Crystal record: CdZn5 (P-62m)

This crystal was modelled from AuZn5 (P-62m; itself a constructed crystal) by replacing Au by Cd.

We optimised the atoms and lattice with plane-wave r2SCAN in VASP, keeping the symmetry. For comparison we relaxed it with the machine-learned potential PET-OMat-S.

Computing times, on virtual CPUs of a shared AMD EPYC server
Method | k-points | One run
r2SCAN (VASP) | 9×9×9 | not given
r2SCAN (GPAW) | 9×9×9 | 3.8 min on 8 CPUs
MS1 (VASP) | 9×9×9 | not given
PET-OMat-S | n/a | under 1 s on 1 CPU
One run is the wall time to compute the 6-atom cell from scratch, at fixed geometry with those k-points, plus any analysis of its bands, orbitals and charges, which differs between methods.

The density of states is a broadened average over interpolated bands, and can be 20% or more from the value at the Fermi level itself.

The crystal is hexagonal (P-62m). Its primitive cell in fractional coordinates:
a, b, c = 4.944, 4.944, 4.396 Å; α, β, γ = 90°, 90°, 120°
Zn 0.3333 0.6667 0
Zn 0.6667 0.3333 0
Zn 0.3671 0 0.5
Zn 0.6329 0.6329 0.5
Zn 0 0.3671 0.5
Cd 0 0 0

Property | Method and value
Formation energy (eV/atom) | r2SCAN gives 0.072, PET-OMat-S gives 0.038
Volume per atom (Å³) | r2SCAN gives 15.51, PET-OMat-S gives 16.38
Bulk modulus (GPa) | PET-OMat-S gives 59
Density of states at E_F (states/eV per atom) | r2SCAN gives 0.30

It has no band gap in r2SCAN, and the states at the Fermi level are mainly Zn s and Zn p.

At 0 K, PET-OMat-S finds no imaginary vibration in a supercell of 48 atoms. In r2SCAN it is unstable against its elements.